Relaxed surfaces of GeHgSr2 (Fm-3m)

Miller indices refer to the conventional cell with roughly a = 7.8 Å. A slab's termination, or an adsorbate's site, needn't be the most stable one. Unless it was free, the lattice is the bulk crystal's, which may come from another functional.

A (331) slab (14 Ge, 14 Hg and 28 Sr atoms), relaxed in r2SCAN:
56
Lattice="11.0356 0 0 2.7589 12.0257 0 0 0 27.9314" pbc="T T F"
Hg 5.511 3.494 7.772
Sr 2.601 2.116 8.223
Sr 8.423 2.115 8.229
Ge 5.522 0.308 8.672
Ge 11.04 0.202 8.753
Sr 5.541 10.39 8.924
Sr 11.004 10.388 8.92
Hg 2.756 8.317 9.431
Hg 8.275 8.269 9.482
Sr 5.501 6.192 9.778
Sr 11.043 6.211 9.898
Ge 8.298 4.43 10.543
Ge 2.725 4.398 10.56
Sr 11.025 2.547 11.018
Sr 5.515 2.55 10.994
Hg 2.753 0.75 11.201
Hg 8.267 0.734 11.203
Sr 2.759 10.798 11.711
Sr 8.271 10.814 11.693
Ge 5.522 8.779 11.92
Ge 11.037 8.808 11.93
Sr 2.759 6.961 12.606
Sr 8.281 6.955 12.628
Hg 5.52 5.129 13.003
Hg 11.05 5.071 13.094
Sr 2.773 3.153 13.662
Sr 8.269 3.154 13.653
Ge 5.52 1.254 13.959
Ge 11.033 1.278 13.973
Sr 5.504 11.405 14.269
Sr 11.043 11.404 14.278
Hg 8.262 9.486 14.837
Hg 2.756 9.428 14.929
Sr 5.518 7.596 15.325
Sr 11.031 7.603 15.303
Ge 8.276 5.75 16.002
Ge 2.754 5.779 16.012
Sr 11.042 3.743 16.239
Sr 5.518 3.76 16.22
Hg 2.764 1.782 16.731
Hg 8.286 1.798 16.728
Sr 2.762 12.007 16.938
Sr 8.287 12.01 16.913
Ge 11.014 10.128 17.389
Ge 5.552 10.159 17.371
Sr 8.269 8.346 18.033
Sr 2.775 8.366 18.153
Hg 11.037 6.289 18.449
Hg 5.521 6.24 18.5
Sr 2.736 4.168 19.008
Sr 8.309 4.17 19.012
Ge 5.513 2.329 19.178
Ge 11.031 2.224 19.26
Sr 2.916 0.416 19.709
Sr 8.13 0.417 19.702
Hg 2.765 11.064 20.159
